Relaxed structures: P21/c Co2Al9(101) on P-3m1 CaMg2As2(0001)

2 cells of Co2Al9(101) on 9 of CaMg2As2(0001), with [1-1-1] along [11-20]; the film is strained by +4.6% and +3.6% in the plane and −2.5% along its normal. The learned potential PET-MAD placed the film on the substrate, for up to three pairs of terminations. DFT then relaxed up to 6 Å on each side of the interface, with the rest of the substrate held and the rest of the film rigid, and the same atoms of each slab alone.

The interface (90 Al, 54 As, 27 Ca, 20 Co and 54 Mg atoms), relaxed in r2SCAN+rVV10:
245
Lattice="13.0063 0 0 -6.5032 11.2638 0 0 0 44.8" pbc="T T F"
Mg 2.165 1.256 6.656
Mg 6.5 1.256 6.656
Mg 10.836 1.256 6.656
Mg -0.003 5.011 6.656
Mg 4.333 5.011 6.656
Mg 8.668 5.011 6.656
Mg -2.171 8.765 6.656
Mg 2.165 8.765 6.656
Mg 6.5 8.765 6.656
As -0.002 2.506 7.275
As 4.334 2.506 7.275
As 8.669 2.506 7.275
As -2.17 6.261 7.275
As 2.166 6.261 7.275
As 6.501 6.261 7.275
As -4.337 10.015 7.275
As -0.002 10.015 7.275
As 4.334 10.015 7.275
Ca 0.004 0.004 9.11
Ca 4.339 0.004 9.11
Ca 8.674 0.004 9.11
Ca -2.164 3.759 9.11
Ca 2.171 3.759 9.11
Ca 6.507 3.759 9.11
Ca -4.332 7.513 9.11
Ca 0.004 7.513 9.11
Ca 4.339 7.513 9.11
As 2.168 1.251 10.857
As 6.503 1.251 10.857
As 10.839 1.251 10.857
As 0 5.006 10.857
As 4.336 5.006 10.857
As 8.671 5.006 10.857
As -2.167 8.76 10.857
As 2.168 8.76 10.857
As 6.503 8.76 10.857
Mg 0 2.503 11.676
Mg 4.335 2.503 11.676
Mg 8.671 2.503 11.676
Mg -2.168 6.258 11.676
Mg 2.168 6.258 11.676
Mg 6.503 6.258 11.676
Mg -4.335 10.012 11.676
Mg 0 10.012 11.676
Mg 4.335 10.012 11.676
Mg 2.168 1.252 13.578
Mg 6.503 1.252 13.578
Mg 10.839 1.252 13.578
Mg 0 5.006 13.578
Mg 4.335 5.006 13.578
Mg 8.671 5.006 13.578
Mg -2.168 8.761 13.578
Mg 2.168 8.761 13.578
Mg 6.503 8.761 13.578
As 0 2.503 14.396
As 4.335 2.503 14.396
As 8.671 2.503 14.396
As -2.168 6.258 14.396
As 2.168 6.258 14.396
As 6.503 6.258 14.396
As -4.335 10.012 14.396
As 0 10.012 14.396
As 4.335 10.012 14.396
Ca 0 0 16.176
Ca 4.335 0 16.176
Ca 8.671 0 16.176
Ca -2.168 3.755 16.176
Ca 2.168 3.755 16.176
Ca 6.503 3.755 16.176
Ca -4.335 7.509 16.176
Ca 0 7.509 16.176
Ca 4.335 7.509 16.176
As 2.168 1.252 17.956
As 6.503 1.252 17.956
As 10.839 1.252 17.956
As 0 5.006 17.956
As 4.335 5.006 17.956
As 8.671 5.006 17.956
As -2.168 8.761 17.956
As 2.168 8.761 17.956
As 6.503 8.761 17.956
Mg 0 2.503 18.775
Mg 4.335 2.503 18.775
Mg 8.671 2.503 18.775
Mg -2.168 6.258 18.775
Mg 2.168 6.258 18.775
Mg 6.503 6.258 18.775
Mg -4.335 10.012 18.775
Mg 0 10.012 18.775
Mg 4.335 10.012 18.775
Mg 2.168 1.252 20.677
Mg 6.503 1.252 20.677
Mg 10.839 1.252 20.677
Mg 0 5.006 20.677
Mg 4.335 5.006 20.677
Mg 8.671 5.006 20.677
Mg -2.168 8.761 20.677
Mg 2.168 8.761 20.677
Mg 6.503 8.761 20.677
As 0.017 2.501 21.483
As 4.329 2.491 21.505
As 8.652 2.492 21.474
As -2.165 6.259 21.466
As 2.186 6.26 21.5
As 6.499 6.256 21.484
As -4.329 10.012 21.504
As -0.007 10.029 21.511
As 4.324 10.018 21.534
Ca 10.837 3.728 23.128
Ca 2.21 3.737 23.248
Ca 0.025 7.531 23.206
Ca 0.064 0.018 23.297
Ca 4.294 0.006 23.329
Ca 8.597 0.052 23.262
Ca 6.432 3.732 23.271
Ca 4.41 7.492 23.27
Ca 8.638 7.49 23.258
As 8.617 4.889 24.767
As 10.841 1.378 24.915
As 0.141 5.098 24.891
As -2.125 8.562 24.943
As 4.46 5.095 25.127
As 6.504 8.803 25.141
As 2.138 1.214 25.166
As 2.06 8.812 25.192
As 6.305 1.33 25.25
Mg 4.302 10.103 25.516
Mg -2.239 5.811 25.687
Mg 8.617 2.489 25.823
Mg 2.326 6.278 25.766
Mg 0.014 2.779 25.916
Mg 6.722 6.276 26.018
Mg -4.246 9.773 26.012
Mg -0.172 10.094 25.989
Mg 4.112 2.716 26.096
Co 8.836 4.629 27.295
Al -1.462 7.851 27.314
Al 0.993 0.747 27.507
Al 11.369 1.02 27.473
Co 5.893 10.036 27.476
Al 0.443 5.333 27.648
Al 1.241 8.085 27.71
Al -3.881 6.801 27.955
Al 5.632 1.396 28.075
Al 6.721 4.207 28.055
Al 4.346 5.648 28.127
Al 3.624 9.783 28.185
Al -1.932 4.419 28.321
Al -2.971 11.065 28.371
Al 9.207 2.489 28.544
Al 5.77 7.907 28.525
Al 7.879 0.177 28.558
Co 0.139 2.977 28.604
Al -5.153 9.6 28.719
Al 2.461 3.498 28.892
Co -2.985 8.718 28.925
Al -0.663 9.571 28.993
Co 4.895 3.648 29.419
Co 1.77 9.413 29.644
Al 8.8 4.807 29.758
Al 5.633 10.505 29.807
Al 1.227 1.257 30.111
Al 11.531 2.075 30.147
Al -1.938 6.874 30.07
Al 3.646 7.844 30.083
Al 6.964 2.414 30.177
Al 4.118 1.589 30.423
Al 0.94 7.22 30.392
Al 8.417 7.597 30.473
Al 0.517 4.401 30.585
Al 6.178 5.776 30.576
Al 9.598 0.144 30.744
Al -2.606 10.058 30.846
Al 3.317 5.213 30.865
Co 9.283 2.634 31.027
Co 6.04 8.208 31.041
Al 0.185 10.937 31.017
Al -2.151 4.431 31.463
Al -5.393 10.052 31.543
Co -0.591 6.224 31.945
Co 2.636 0.619 31.995
Al 5.241 3.563 31.97
Al 2.077 9.153 32.031
Al 2.388 3.079 32.322
Al 8.145 4.386 32.345
Al -0.781 8.68 32.353
Al 4.942 9.969 32.377
Al 7.645 1.679 32.631
Al 4.394 7.311 32.631
Al 0.303 1.186 32.705
Al -2.949 6.817 32.705
Al 4.974 0.744 33.044
Al 10.722 2.107 32.984
Al 1.722 6.376 33.044
Al 7.47 7.739 32.984
Al -0.144 4.162 33.316
Co 3.739 4.965 33.347
Al -3.395 9.794 33.316
Co 0.488 10.596 33.347
Al 6.095 5.411 33.758
Al 2.843 11.043 33.758
Co 11.675 0.233 34.264
Al 2.575 1.066 34.305
Co 8.424 5.864 34.264
Al -0.677 6.697 34.305
Al 4.788 3.087 34.63
Al -2.58 4.495 34.585
Al 1.537 8.719 34.63
Al -5.831 10.127 34.585
Al 2.145 4.027 34.925
Al -1.107 9.659 34.925
Al 7.73 3.532 35.008
Al 4.478 9.164 35.008
Al 7.23 0.829 35.211
Al 3.978 6.461 35.211
Al -0.09 2.191 35.305
Al -3.341 7.822 35.305
Al 10.097 1.618 35.541
Al 6.845 7.25 35.541
Co -0.244 4.643 35.744
Co -3.495 10.275 35.744
Al 4.513 0.847 36.146
Al 1.261 6.479 36.146
Co 6.124 2.546 36.626
Co 2.872 8.178 36.626
Al 8.765 5.542 36.725
Al 5.513 11.174 36.725
Al 1.816 0.881 36.867
Al -1.435 6.513 36.867
Al 6.014 5.025 37.114
Al 2.762 10.657 37.114
Al 3.885 3.317 37.22
Al -2.099 3.723 37.178
Al 0.634 8.949 37.22
Al -5.35 9.355 37.178
Al 8.37 2.464 37.495
Al 1.298 4.033 37.531
Al 5.118 8.096 37.495
Al -1.953 9.665 37.531
Al 6.601 0.373 37.793
Co 10.503 1.444 37.793
Al 3.35 6.005 37.793
Co 7.251 7.076 37.793
Al -0.266 2.034 38.212
Al -3.517 7.666 38.212

The strained slab of P21/c Co2Al9(101) alone (90 Al and 20 Co atoms), relaxed in r2SCAN+rVV10:
110
Lattice="13.0063 0 0 -6.5032 11.2638 0 0 0 24" pbc="T T F"
Co 9.099 4.666 6.634
Co 5.847 10.298 6.633
Al 1.075 0.847 6.712
Al -2.177 6.479 6.713
Al 11.536 1.199 6.889
Al 8.284 6.831 6.889
Al 5.318 1.875 7.128
Al -1.711 3.926 7.102
Al 6.796 4.391 7.135
Al 2.066 7.507 7.128
Al -4.964 9.559 7.104
Al 3.545 10.023 7.135
Al 0.531 5.313 7.252
Al -2.721 10.945 7.252
Al 7.505 0.221 7.619
Al 9.097 2.433 7.56
Al 4.253 5.852 7.619
Al 5.845 8.065 7.56
Co 0.281 2.905 7.848
Co -2.97 8.537 7.848
Al 2.584 3.45 8.025
Al -0.667 9.083 8.024
Co 4.931 3.799 8.614
Co 1.68 9.431 8.614
Al 8.947 4.819 8.896
Al 5.696 10.451 8.896
Al 1.262 1.305 9.343
Al 6.956 2.464 9.284
Al -1.989 6.938 9.344
Al 3.704 8.096 9.284
Al 4.189 1.504 9.536
Al 11.604 2.095 9.455
Al 0.938 7.136 9.536
Al 8.353 7.727 9.455
Al 9.53 0.171 9.715
Al 6.278 5.803 9.715
Al 0.573 4.325 9.826
Al -2.678 9.957 9.826
Al 3.311 5.237 10.087
Al 0.059 10.869 10.086
Co 9.269 2.628 10.158
Co 6.018 8.26 10.158
Al -2.16 4.404 10.712
Al -5.411 10.036 10.712
Co 2.646 0.565 11.119
Al 5.248 3.565 11.11
Co -0.605 6.197 11.119
Al 1.996 9.197 11.11
Al 2.433 3.036 11.463
Al 8.124 4.383 11.456
Al -0.818 8.668 11.464
Al 4.873 10.015 11.456
Al 0.286 1.17 11.836
Al 7.628 1.664 11.762
Al -2.965 6.802 11.836
Al 4.377 7.295 11.762
Al 10.705 2.092 12.115
Al 7.453 7.724 12.115
Al 4.957 0.729 12.176
Al 1.706 6.361 12.176
Al -0.161 4.147 12.448
Al -3.412 9.779 12.448
Co 3.723 4.949 12.478
Co 0.471 10.581 12.478
Al 6.078 5.395 12.89
Al 2.826 11.027 12.89
Co 11.658 0.217 13.396
Al 2.558 1.05 13.436
Co 8.407 5.849 13.396
Al -0.694 6.682 13.436
Al 10.41 4.48 13.717
Al 7.158 10.112 13.717
Al 4.771 3.071 13.762
Al 1.52 8.703 13.762
Al 7.713 3.516 14.139
Al 2.128 4.011 14.056
Al 4.462 9.148 14.139
Al -1.123 9.643 14.056
Al 7.213 0.814 14.343
Al 3.962 6.446 14.343
Al -0.107 2.175 14.436
Al -3.358 7.807 14.436
Al 10.08 1.603 14.673
Al 6.829 7.235 14.673
Co -0.26 4.628 14.875
Co -3.512 10.26 14.875
Al 4.496 0.832 15.278
Al 1.245 6.464 15.278
Co 6.107 2.531 15.758
Co 2.856 8.163 15.758
Al 8.748 5.527 15.857
Al 5.496 11.159 15.857
Al 1.799 0.866 15.999
Al -1.452 6.498 15.999
Al 5.997 5.01 16.246
Al 2.745 10.642 16.246
Al -2.115 3.707 16.309
Al -5.367 9.339 16.309
Al 3.869 3.301 16.351
Al 0.617 8.933 16.351
Al 8.353 2.449 16.627
Al 5.101 8.081 16.627
Al 1.282 4.017 16.662
Al -1.97 9.649 16.662
Al 6.584 0.358 16.925
Co 10.486 1.429 16.924
Al 3.333 5.99 16.925
Co 7.235 7.061 16.924
Al -0.282 2.019 17.344
Al -3.534 7.651 17.344
